Relaxed structures from a DFT study of these cases:
- a C vacancy near the interface of SiO2 on the polar faces of 4H-SiC
- a C vacancy with 4 N in place of 4 Si beside it near the interface of SiO2 on the polar faces of 4H-SiC

They can include metastable forms and reference structures, such as a clean host or a free molecule. Learned potentials proposed many of the starting structures, and made any amorphous part.

A periodic cell (C90H8N4O63Si116, charge +4), relaxed in r2SCAN:
281
Lattice="11.0972 0 0 -0.4268 11.089 0 -0.8096 0.6209 25.9901" pbc="T T T"
C 4.049 4.637 0.526
C 4.923 1.634 0.665
C 6.146 6.869 0.729
C 3.159 7.63 0.652
C 8.265 9.031 0.724
C 10.836 0.117 0.788
C 7.95 1.045 0.76
C 1.871 2.386 0.789
C 10 3.054 0.82
C 7.023 3.897 0.81
C 0.961 5.306 0.76
C 9.177 6.074 0.849
C 0.173 8.292 0.843
C 5.293 9.818 0.811
C 2.304 10.564 0.785
Si 3.616 2.901 1.224
Si 2.746 5.858 1.178
Si 6.583 2.179 1.349
Si 5.724 5.138 1.299
Si 4.864 8.086 1.345
Si 7.026 10.323 1.272
Si 1.442 0.662 1.387
Si 0.591 3.583 1.4
Si 8.729 4.322 1.408
Si 7.841 7.327 1.366
Si 1.887 8.822 1.358
Si 9.969 9.505 1.39
Si 4.021 11.046 1.363
Si 9.623 1.368 1.511
Si -0.234 6.589 1.465
C 3.607 2.901 3.188
C 5.718 5.121 3.228
C 2.744 5.848 3.172
C 7.023 10.314 3.218
C 1.45 0.67 3.291
C 6.581 2.158 3.265
C 0.607 3.61 3.308
C 8.724 4.361 3.306
C -0.228 6.572 3.338
C 7.864 7.323 3.273
C 4.867 8.077 3.258
C 1.895 8.808 3.275
C 9.988 9.525 3.295
C 4.022 11.04 3.27
C 9.586 1.391 3.37
Si 6.164 0.43 3.848
Si 3.163 1.18 3.837
Si 5.298 3.4 3.824
Si 2.33 4.13 3.823
Si 4.442 6.347 3.849
Si 0.195 1.895 3.943
Si 8.285 2.637 3.899
Si 10.433 4.845 3.924
Si 7.426 5.6 3.876
Si 1.491 7.074 3.881
Si 9.572 7.807 3.91
Si 6.582 8.578 3.854
Si 3.595 9.312 3.876
Si 0.605 10.028 3.9
Si 8.712 10.751 3.916
C 6.159 0.424 5.777
C 3.161 1.178 5.785
C 0.182 1.891 5.847
C 8.272 2.634 5.824
C 5.297 3.394 5.769
C 2.338 4.121 5.787
C 10.431 4.84 5.835
C 7.429 5.596 5.801
C 4.454 6.352 5.794
C 1.495 7.072 5.805
C 9.576 7.807 5.81
C 6.579 8.577 5.78
C 3.599 9.321 5.817
C 0.611 10.033 5.823
C 8.704 10.756 5.821
Si 6.553 2.143 6.323
Si 3.61 2.885 6.292
Si 4.028 11.054 6.333
Si 1.461 0.665 6.436
Si 9.553 1.388 6.414
Si 0.634 3.616 6.413
Si 8.707 4.36 6.41
Si 5.724 5.117 6.396
Si 2.766 5.842 6.418
Si -0.224 6.58 6.401
Si 7.855 7.338 6.387
Si 4.883 8.088 6.411
Si 1.898 8.806 6.428
Si 9.994 9.532 6.423
Si 7.002 10.283 6.425
C 9.51 1.402 8.305
C 6.307 2.086 8.33
N 3.782 2.711 8.31
C 0.71 3.6 8.31
C 8.691 4.314 8.335
C 2.784 5.77 8.335
C -0.216 6.579 8.288
C 7.839 7.341 8.275
C 4.867 8.128 8.326
C 1.937 8.826 8.336
C 9.994 9.547 8.32
C 4.5 0.22 8.361
C 1.488 0.683 8.374
C 5.71 5.08 8.355
C 6.979 10.308 8.363
C 4.882 1.641 8.468
Si 10.061 3.086 8.882
Si 6.939 3.789 8.895
Si 9.14 6.127 8.856
Si 6.144 6.858 8.929
Si 0.192 8.321 8.936
Si 8.271 9.065 8.94
Si -0.696 11.275 8.941
Si 7.776 0.952 8.96
Si 1.986 2.375 9.002
Si 4.043 4.52 8.998
Si 1.051 5.344 8.953
Si 3.195 7.552 8.963
Si 5.264 9.885 8.999
Si 2.386 10.576 8.992
C 10.078 3.099 10.738
C 9.124 6.137 10.702
N 6.998 3.626 10.805
C 6.128 6.752 10.808
C 0.166 8.322 10.82
C 8.208 9.11 10.829
C -0.633 11.31 10.822
C 7.723 1.135 10.911
C 2.098 2.526 10.933
C 3.936 4.393 10.936
C 1.032 5.36 10.853
C 3.181 7.529 10.855
C 2.536 10.498 10.925
C 5.102 9.872 10.956
Si 8.804 4.37 11.132
Si 1.59 0.709 11.443
Si 5.711 5.001 11.435
Si -0.272 6.584 11.44
Si 7.835 7.314 11.437
Si 9.987 9.572 11.438
Si 9.632 1.465 11.525
Si 0.632 3.653 11.504
Si 2.734 5.824 11.506
Si 4.861 8.029 11.524
Si 1.896 8.773 11.463
Si 6.908 10.356 11.507
C 7.009 2.262 11.577
N 3.407 3.079 11.597
N 3.943 10.672 11.592
C 8.719 4.358 12.835
C 6.608 2.19 12.999
C 3.996 10.918 13.134
C 1.45 0.681 13.248
C 3.524 2.955 13.174
C 5.817 5.08 13.242
C -0.307 6.546 13.329
C 7.878 7.28 13.314
C 1.858 8.785 13.312
C 9.998 9.577 13.289
C 0.541 3.638 13.419
C 2.766 5.865 13.385
C 4.912 8.038 13.434
C 7.01 10.289 13.351
C 9.572 1.468 13.46
Si 6.132 0.438 13.792
Si 3.166 1.141 13.783
Si 5.305 3.4 13.765
Si 7.614 5.457 13.822
Si 8.381 2.911 13.891
Si 10.182 4.816 13.879
Si 4.537 6.285 13.944
Si 1.399 7.077 13.949
Si 9.578 7.834 13.885
Si 0.613 10.048 13.901
Si 0.246 1.891 14.031
Si 2.22 4.209 14.049
Si 6.645 8.532 14.016
Si 3.536 9.188 14.045
Si 8.716 10.785 13.971
C 8.667 4.414 15.166
O 5.968 0.653 15.384
O 3.05 1.038 15.424
O 5.412 3.486 15.398
H 1.23 7.146 15.393
O 4.845 6.068 15.528
O 9.534 7.968 15.499
O 0.717 10.248 15.522
O 1.962 4.448 15.649
O 7.001 8.584 15.622
O 3.326 8.934 15.648
O 8.725 10.547 15.583
O 0.53 1.691 15.654
Si 1.652 0.569 16.193
Si 8.499 9.039 16.181
H 8.632 4.421 16.252
Si 5.185 4.749 16.437
Si 6.183 0.793 17.019
O 2.508 6.691 17.037
Si 2.415 5.081 17.105
Si 3.081 8.211 17.125
O 7.452 1.774 17.223
H 10.484 1.807 17.197
O 3.878 4.429 17.314
O 6.32 5.078 17.516
O 6.02 10.392 17.618
O 4.873 1.483 17.682
O 8.837 9.004 17.72
O 4.545 8.164 17.769
O 1.373 11.499 17.777
O 9.989 1.451 17.942
O 2.043 9.044 18.032
Si 8.589 2.126 18.348
O 1.524 4.568 18.336
O 8.757 3.751 18.438
Si 5.62 9.09 18.534
O 8.987 6.475 18.625
Si 8.442 7.98 18.919
O 6.827 8.087 18.912
Si 1.508 10.3 18.922
Si 4.551 2.202 19.121
Si 5.914 4.993 19.145
O 2.991 2.586 19.271
O 5.487 3.465 19.393
Si 8.735 5.063 19.41
H 4.866 5.945 19.499
O 0.078 10.062 19.617
O 8.107 1.448 19.736
Si 1.885 3.682 19.676
O 4.983 9.616 19.9
O 7.245 5.233 20.021
O 2.565 10.591 20.125
O 0.524 2.975 20.188
O 4.979 1.151 20.253
O 9.09 8.558 20.262
O 9.805 4.853 20.59
Si 4.11 10.744 20.633
Si -0.991 9.703 20.79
O 2.426 4.639 20.893
Si 8.641 1.159 21.24
Si -0.532 3.589 21.273
O 9.229 10.98 21.258
O 9.494 2.468 21.699
O 1.051 6.701 21.771
O -0.211 9.047 22.055
O 7.342 0.92 22.201
Si 1.629 5.239 22.181
O 4.54 10.634 22.191
O 0.377 4.217 22.485
Si 0.195 7.659 22.754
Si 5.618 11.502 23.052
O 9.968 6.825 23.233
O 2.507 5.483 23.53
O 5.193 1.532 23.829
O 8.817 4.488 24.144
O 1.135 7.938 24.061
O 9.749 2.046 24.34
O 4.145 3.703 24.263
O 5.07 5.996 24.344
O 3.932 8.196 24.299
O 6.681 8.237 24.315
O 6.153 10.651 24.316
O 2.597 1.612 24.405
O 2.397 10.138 24.372
O 8.706 10.375 24.362
O -0.012 11.244 24.362
Si 9.592 5.902 24.492
Si 3.671 5.174 24.606
Si 4.074 2.198 24.746
Si 5.314 7.519 24.834
Si 2.433 8.575 24.772
Si 7.309 9.672 24.842
Si 1.488 11.333 24.916
Si 9.618 11.636 24.894
Si 8.783 3.137 25.06
O -0.098 5.663 25.326
O 7.428 2.154 25.36
O 8.568 6.793 25.4
H 0.971 3.02 25.683
H 6.246 4.511 25.703
H -0.653 8.857 25.737
H 4.453 10.446 25.706

A periodic cell (C90H8N4O63Si116, charge +4), relaxed in r2SCAN:
281
Lattice="11.0972 0 0 -0.4268 11.089 0 -0.8096 0.6209 25.9901" pbc="T T T"
C 4.041 4.646 0.493
C 4.91 1.643 0.63
C 3.153 7.641 0.612
C 7.936 1.05 0.726
C 1.858 2.393 0.741
C 0.948 5.313 0.712
C 6.138 6.876 0.693
C 8.259 9.035 0.696
C 2.295 10.573 0.742
C 10.824 0.123 0.75
C 9.982 3.059 0.774
C 7.009 3.903 0.769
C 9.164 6.079 0.811
C 0.164 8.303 0.8
C 5.284 9.825 0.773
Si 2.733 5.87 1.131
Si 3.602 2.91 1.188
Si 7.016 10.328 1.236
Si 1.43 0.671 1.345
Si 6.57 2.186 1.312
Si 0.574 3.589 1.35
Si 5.713 5.146 1.265
Si 7.832 7.333 1.335
Si 4.856 8.095 1.307
Si 1.879 8.831 1.315
Si 4.011 11.052 1.322
Si 8.714 4.328 1.368
Si -0.244 6.599 1.417
Si 9.961 9.512 1.357
Si 9.61 1.374 1.474
C 3.588 2.913 3.141
C 2.728 5.866 3.108
C 1.437 0.678 3.246
C 6.57 2.166 3.227
C 0.583 3.619 3.247
C 5.704 5.128 3.189
C 7.854 7.332 3.24
C 4.86 8.087 3.218
C 1.887 8.82 3.229
C 7.017 10.319 3.186
C 4.016 11.047 3.227
C 9.574 1.398 3.333
C 8.708 4.37 3.262
C -0.24 6.588 3.288
C 9.978 9.534 3.26
Si 6.159 0.436 3.802
Si 3.151 1.188 3.789
Si 5.278 3.406 3.787
Si 2.3 4.153 3.762
Si 7.413 5.609 3.835
Si 4.423 6.357 3.799
Si 1.478 7.089 3.833
Si 6.573 8.584 3.823
Si 3.587 9.318 3.83
Si 0.183 1.907 3.901
Si 8.277 2.647 3.858
Si 10.418 4.862 3.867
Si 9.562 7.816 3.876
Si 0.597 10.034 3.858
Si 8.705 10.759 3.886
C 6.165 0.429 5.739
C 3.151 1.177 5.717
C 5.265 3.395 5.729
C 2.295 4.158 5.671
C 4.433 6.366 5.735
C 0.174 1.903 5.81
C 8.269 2.644 5.791
C 10.408 4.871 5.763
C 7.414 5.607 5.754
C 1.481 7.099 5.761
C 9.566 7.819 5.78
C 6.574 8.583 5.759
C 3.598 9.326 5.779
C 0.605 10.031 5.775
C 8.703 10.764 5.799
Si 6.545 2.159 6.241
Si 4.026 11.063 6.237
Si 3.531 2.908 6.257
Si 0.602 3.656 6.346
Si 5.704 5.127 6.323
Si 1.462 0.658 6.375
Si 9.552 1.397 6.391
Si 8.704 4.383 6.364
Si 2.738 5.856 6.353
Si -0.231 6.596 6.367
Si 7.852 7.338 6.36
Si 4.875 8.086 6.375
Si 1.896 8.821 6.399
Si 9.998 9.537 6.397
Si 7.006 10.285 6.402
N 3.412 2.94 8.005
C 0.609 3.656 8.231
C 5.664 5.071 8.248
C 1.523 0.673 8.286
C 9.541 1.403 8.306
C 8.691 4.342 8.262
C 2.768 5.813 8.296
C -0.204 6.605 8.262
C 7.846 7.332 8.255
C 4.872 8.1 8.306
C 1.965 8.847 8.324
C 10.017 9.553 8.302
C 4.169 11.227 8.334
C 6.411 2.047 8.356
C 7.008 10.291 8.37
C 5.309 1.267 8.489
Si 3.966 4.43 8.684
Si 1.897 2.434 8.817
Si 9.164 6.134 8.844
Si 10.032 3.125 8.859
Si 6.96 3.921 8.88
Si 1.053 5.356 8.921
Si 6.149 6.841 8.909
Si 0.219 8.334 8.922
Si 8.312 9.044 8.927
Si -0.64 11.277 8.928
Si 7.876 0.899 8.999
Si 3.194 7.541 8.958
Si 5.333 9.778 9.033
Si 2.402 10.583 8.991
N 3.858 3.701 10.374
N 7.068 4.114 10.587
C 1.903 2.469 10.666
C 10.057 3.125 10.72
C 9.197 6.164 10.698
C 1.081 5.368 10.848
C 6.186 6.887 10.805
C 0.222 8.338 10.811
C 8.285 9.103 10.824
C -0.57 11.316 10.817
C 3.213 7.523 10.875
C 2.601 10.517 10.927
C 7.806 1.02 11.002
C 5.146 9.855 10.977
Si 8.756 4.404 11.105
C 4.071 4.675 11.144
Si 1.685 0.758 11.44
Si 5.934 5.16 11.427
Si -0.225 6.6 11.435
Si 7.917 7.332 11.434
Si 10.05 9.585 11.436
Si 9.732 1.482 11.549
Si 0.667 3.643 11.463
Si 1.933 8.795 11.479
Si 6.957 10.232 11.549
Si 4.89 8.044 11.55
N 4.003 10.716 11.608
Si 2.682 5.901 11.669
C 7.08 1.725 11.934
C 8.754 4.34 12.828
C 6.654 2.077 13.133
C 4.021 10.899 13.18
C 1.533 0.693 13.253
C 5.875 5.049 13.262
C -0.258 6.551 13.328
C 7.928 7.264 13.318
C 1.883 8.786 13.331
C 10.035 9.573 13.283
C 0.614 3.628 13.39
C 7.049 10.24 13.386
C 9.652 1.455 13.486
C 2.782 5.885 13.514
C 4.947 8.024 13.455
C 3.609 2.923 13.743
Si 10.267 4.807 13.843
Si 7.685 5.435 13.849
Si 3.223 1.149 13.946
Si 8.535 2.926 13.947
Si 9.622 7.829 13.89
Si 0.641 10.065 13.905
Si 5.69 11.374 13.908
Si 0.339 1.894 14.039
Si 5.316 3.406 13.962
Si 4.583 6.275 13.989
Si 1.414 7.095 14.031
Si 6.687 8.482 14.043
Si 8.771 10.77 13.996
Si 2.286 4.157 14.144
Si 3.554 9.171 14.068
C 8.797 4.421 15.179
O 5.987 0.542 15.477
O 3.08 0.725 15.539
O 5.809 3.596 15.53
H 1.17 7.236 15.46
O 9.566 7.954 15.506
O 0.606 10.212 15.535
O 0.642 1.708 15.643
O 4.936 6.091 15.566
O 8.739 10.518 15.604
O 1.815 4.52 15.693
O 7.027 8.541 15.65
O 3.351 8.888 15.663
Si 1.609 0.497 16.237
Si 8.526 9.007 16.2
H 8.807 4.436 16.265
Si 5.279 4.799 16.518
Si 6.251 0.748 17.095
Si 2.425 5.067 17.102
O 2.556 6.677 17.072
Si 3.112 8.194 17.148
O 7.57 1.676 17.214
O 3.891 4.375 17.212
O 4.969 1.504 17.727
O 6.286 5.212 17.688
O 8.834 8.957 17.745
O 6.069 10.363 17.721
O 4.574 8.151 17.795
O 1.286 11.467 17.835
O 10.051 1.483 17.965
O 2.074 9.038 18.048
Si 8.623 2.102 18.381
O 1.581 4.573 18.376
H -0.284 1.757 18.488
O 8.723 3.729 18.483
Si 5.629 9.056 18.602
O 8.968 6.435 18.651
Si 8.44 7.941 18.951
O 6.829 8.054 18.993
Si 1.503 10.266 18.951
Si 4.585 2.197 19.159
O 3.013 2.554 19.274
Si 5.904 5.026 19.299
O 5.471 3.486 19.465
Si 8.725 5.037 19.457
O 0.071 10.013 19.638
Si 1.926 3.664 19.687
H 4.852 5.946 19.724
O 8.063 1.443 19.757
O 4.952 9.573 19.951
O 7.267 5.214 20.142
O 0.543 2.94 20.161
O 2.548 10.582 20.157
O 4.985 1.126 20.282
O 9.1 8.505 20.293
O 9.84 4.825 20.595
Si 4.095 10.724 20.664
Si -1 9.668 20.808
O 2.45 4.599 20.921
Si 8.627 1.134 21.244
O 9.208 10.949 21.241
Si -0.511 3.555 21.27
O 9.518 2.428 21.675
O 1.037 6.671 21.753
O -0.208 9.04 22.075
O 7.34 0.907 22.216
Si 1.631 5.221 22.183
O 4.527 10.621 22.22
O 0.398 4.172 22.481
Si 0.191 7.635 22.742
Si 5.609 11.502 23.06
O 9.95 6.811 23.195
O 2.495 5.496 23.527
O 5.189 1.549 23.81
O 1.132 7.911 24.044
O 8.791 4.484 24.099
O 4.133 3.712 24.226
O 9.728 2.047 24.303
O 5.065 6.003 24.309
O 3.927 8.206 24.263
O 6.673 8.248 24.274
O 2.369 10.135 24.321
O 8.696 10.377 24.326
O 6.141 10.662 24.329
O -0.026 11.258 24.321
O 2.591 1.613 24.361
Si 9.565 5.895 24.455
Si 3.669 5.182 24.587
Si 4.06 2.209 24.717
Si 2.426 8.576 24.737
Si 5.307 7.528 24.798
Si 7.304 9.673 24.819
Si 1.476 11.338 24.874
Si 9.604 11.641 24.86
Si 8.761 3.137 25.023
O 7.409 2.153 25.324
O -0.123 5.658 25.282
O 8.542 6.791 25.36
H 0.963 3.024 25.634
H 6.23 4.516 25.663
H -0.665 8.877 25.693
H 4.446 10.451 25.669

A periodic cell (C90H8N4O63Si116, charge +4), relaxed in r2SCAN:
281
Lattice="11.0972 0 0 -0.4268 11.089 0 -0.8096 0.6209 25.9901" pbc="T T T"
C 4.05 4.636 0.52
C 3.16 7.63 0.642
C 4.924 1.633 0.661
C 0.962 5.305 0.748
C 6.147 6.866 0.722
C 8.268 9.028 0.716
C 10.84 0.116 0.781
C 7.951 1.044 0.754
C 1.872 2.385 0.782
C 9.999 3.053 0.808
C 7.022 3.896 0.802
C 9.178 6.072 0.837
C 0.175 8.291 0.832
C 5.294 9.817 0.805
C 2.306 10.564 0.777
Si 3.616 2.902 1.223
Si 2.746 5.858 1.169
Si 6.582 2.179 1.345
Si 5.723 5.135 1.295
Si 4.865 8.084 1.335
Si 1.889 8.822 1.347
Si 7.028 10.321 1.26
Si 1.446 0.663 1.382
Si 0.59 3.583 1.391
Si 8.729 4.321 1.397
Si 7.843 7.324 1.357
Si 9.972 9.503 1.38
Si 4.02 11.046 1.357
Si 9.626 1.367 1.501
Si -0.232 6.587 1.453
C 3.603 2.905 3.184
C 5.716 5.115 3.225
C 2.742 5.851 3.157
C 4.869 8.073 3.25
C 7.029 10.308 3.206
C 1.456 0.672 3.287
C 6.58 2.158 3.262
C 0.602 3.612 3.293
C 8.722 4.36 3.295
C -0.229 6.572 3.325
C 7.865 7.318 3.264
C 1.896 8.81 3.263
C 9.992 9.523 3.286
C 4.022 11.041 3.267
C 9.59 1.389 3.361
Si 6.17 0.423 3.826
Si 3.166 1.193 3.846
Si 5.286 3.396 3.834
Si 2.322 4.137 3.824
Si 4.438 6.341 3.842
Si 6.584 8.572 3.842
Si 0.201 1.898 3.935
Si 8.29 2.635 3.883
Si 10.43 4.845 3.911
Si 7.423 5.595 3.868
Si 1.489 7.076 3.869
Si 9.573 7.805 3.899
Si 3.596 9.306 3.859
Si 0.61 10.03 3.892
Si 8.717 10.749 3.904
C 6.174 0.409 5.755
C 3.173 1.195 5.801
C 0.192 1.894 5.839
C 8.281 2.626 5.812
C 5.281 3.381 5.786
C 2.322 4.138 5.752
C 10.418 4.845 5.821
C 7.423 5.588 5.793
C 4.451 6.342 5.788
C 1.489 7.084 5.792
C 9.574 7.808 5.8
C 6.583 8.567 5.772
C 3.605 9.311 5.805
C 0.618 10.038 5.814
C 8.713 10.751 5.812
Si 6.56 2.133 6.261
Si 4.037 11.047 6.262
Si 1.478 0.669 6.431
Si 9.571 1.383 6.398
Si 3.57 2.923 6.404
Si 0.627 3.631 6.404
Si 8.701 4.357 6.401
Si 5.72 5.1 6.394
Si 2.75 5.848 6.41
Si -0.227 6.582 6.389
Si 7.858 7.326 6.377
Si 4.888 8.07 6.396
Si 1.899 8.811 6.419
Si 10.005 9.528 6.412
Si 7.017 10.267 6.411
N 3.493 2.994 8.213
C 9.563 1.387 8.293
C 6.42 1.997 8.322
C 0.645 3.625 8.302
C 8.668 4.295 8.331
C 5.691 5.029 8.349
C 2.756 5.835 8.329
C -0.226 6.586 8.277
C 7.843 7.317 8.267
C 4.882 8.076 8.315
C 1.951 8.846 8.332
C 10.016 9.543 8.311
C 1.541 0.703 8.366
C 7.013 10.272 8.363
C 4.167 11.2 8.352
C 5.31 1.232 8.5
Si 9.141 6.111 8.849
Si 10.052 3.092 8.877
Si 6.94 3.769 8.911
Si 1.037 5.356 8.94
Si 6.153 6.803 8.923
Si 0.204 8.317 8.929
Si 8.305 9.03 8.934
Si -0.641 11.266 8.934
Si 7.905 0.878 8.989
Si 1.98 2.455 8.959
Si 3.961 4.526 8.955
Si 3.185 7.556 8.959
Si 5.342 9.753 9.032
Si 2.394 10.565 9.007
C 10.08 3.086 10.734
C 9.132 6.122 10.695
N 6.998 3.59 10.795
C 1.033 5.357 10.846
C 6.137 6.73 10.802
C 0.18 8.314 10.813
C 8.229 9.088 10.824
C -0.611 11.3 10.815
C 7.757 1.104 10.913
C 2.091 2.53 10.915
C 3.927 4.396 10.918
C 3.19 7.525 10.852
C 2.563 10.495 10.919
C 5.132 9.833 10.96
Si 8.813 4.356 11.129
Si 1.608 0.72 11.43
Si 5.693 4.984 11.422
Si -0.263 6.575 11.435
Si 7.844 7.293 11.434
Si 10.006 9.562 11.433
Si 9.656 1.453 11.528
Si 0.637 3.647 11.496
Si 2.736 5.818 11.5
Si 4.87 8.001 11.531
Si 1.91 8.767 11.459
Si 6.933 10.329 11.511
C 7.021 2.238 11.565
N 3.392 3.09 11.587
N 3.971 10.666 11.58
C 8.72 4.344 12.83
C 6.617 2.17 12.986
C 4.012 10.903 13.127
C 1.462 0.672 13.236
C 3.526 2.948 13.157
C 5.82 5.063 13.23
C -0.302 6.536 13.323
C 7.885 7.265 13.311
C 1.868 8.777 13.307
C 10.009 9.566 13.284
C 0.545 3.63 13.413
C 2.769 5.857 13.381
C 4.921 8.02 13.436
C 7.024 10.271 13.351
C 9.585 1.456 13.46
Si 5.309 3.384 13.75
Si 6.144 0.423 13.788
Si 3.178 1.131 13.771
Si 7.615 5.442 13.816
Si 8.39 2.897 13.887
Si 10.187 4.806 13.873
Si 4.541 6.267 13.94
Si 1.405 7.069 13.945
Si 9.586 7.823 13.88
Si 0.625 10.042 13.892
Si 0.26 1.883 14.026
Si 2.224 4.2 14.042
Si 6.654 8.515 14.016
Si 3.546 9.176 14.041
Si 8.73 10.773 13.969
C 8.671 4.402 15.16
O 5.983 0.638 15.38
O 3.066 1.027 15.412
O 5.417 3.464 15.384
H 1.232 7.144 15.388
O 4.855 6.047 15.522
O 9.543 7.957 15.494
O 0.729 10.241 15.513
O 0.548 1.684 15.648
O 1.965 4.439 15.643
O 7.011 8.57 15.621
O 3.335 8.924 15.644
O 8.736 10.535 15.581
Si 1.669 0.56 16.185
H 8.635 4.409 16.247
Si 8.51 9.027 16.178
Si 5.192 4.724 16.428
Si 6.194 0.782 17.015
O 2.521 6.678 17.03
Si 2.423 5.067 17.098
Si 3.09 8.2 17.12
O 7.463 1.763 17.216
H 10.501 1.801 17.2
O 3.884 4.408 17.303
O 6.328 5.052 17.506
O 6.029 10.382 17.617
O 4.883 1.475 17.675
O 8.848 8.992 17.717
O 4.554 8.154 17.764
O 1.389 11.488 17.768
O 10 1.438 17.937
O 2.049 9.03 18.026
Si 8.6 2.115 18.341
O 1.533 4.557 18.331
O 8.769 3.74 18.43
Si 5.629 9.079 18.531
O 8.996 6.464 18.618
Si 8.451 7.968 18.915
O 6.837 8.075 18.906
Si 1.517 10.288 18.914
Si 4.558 2.19 19.116
Si 5.921 4.978 19.136
O 2.997 2.573 19.267
O 5.492 3.453 19.393
Si 8.744 5.052 19.402
H 4.875 5.934 19.482
O 0.084 10.055 19.607
O 8.114 1.438 19.728
Si 1.893 3.671 19.671
O 4.992 9.601 19.898
O 7.253 5.221 20.011
O 2.573 10.577 20.118
O 4.987 1.137 20.244
O 0.531 2.965 20.182
O 9.1 8.546 20.257
O 9.812 4.842 20.584
Si 4.117 10.731 20.628
Si -0.983 9.695 20.782
O 2.432 4.629 20.888
Si 8.646 1.15 21.233
Si -0.526 3.578 21.267
O 9.234 10.97 21.25
O 9.5 2.457 21.692
O 1.056 6.691 21.763
O -0.2 9.042 22.046
O 7.346 0.913 22.194
Si 1.634 5.23 22.175
O 4.546 10.625 22.187
O 0.382 4.207 22.479
Si 0.202 7.652 22.745
Si 5.622 11.497 23.047
O 9.971 6.822 23.222
O 2.51 5.475 23.524
O 5.193 1.527 23.821
O 8.817 4.486 24.133
O 1.141 7.933 24.051
O 9.745 2.042 24.332
O 4.154 3.701 24.259
O 5.071 5.995 24.336
O 3.936 8.198 24.291
O 6.683 8.235 24.307
O 6.157 10.649 24.312
O 2.6 1.612 24.397
O 2.396 10.138 24.362
O 8.71 10.372 24.355
O -0.01 11.246 24.353
Si 9.593 5.899 24.481
Si 3.674 5.171 24.601
Si 4.077 2.196 24.741
Si 5.315 7.518 24.826
Si 2.436 8.574 24.762
Si 7.313 9.668 24.835
Si 1.49 11.334 24.907
Si 9.62 11.635 24.887
Si 8.781 3.136 25.051
O -0.097 5.661 25.314
O 7.424 2.155 25.353
O 8.569 6.791 25.389
H 0.975 3.019 25.675
H 6.241 4.508 25.696
H -0.652 8.857 25.726
H 4.45 10.446 25.7
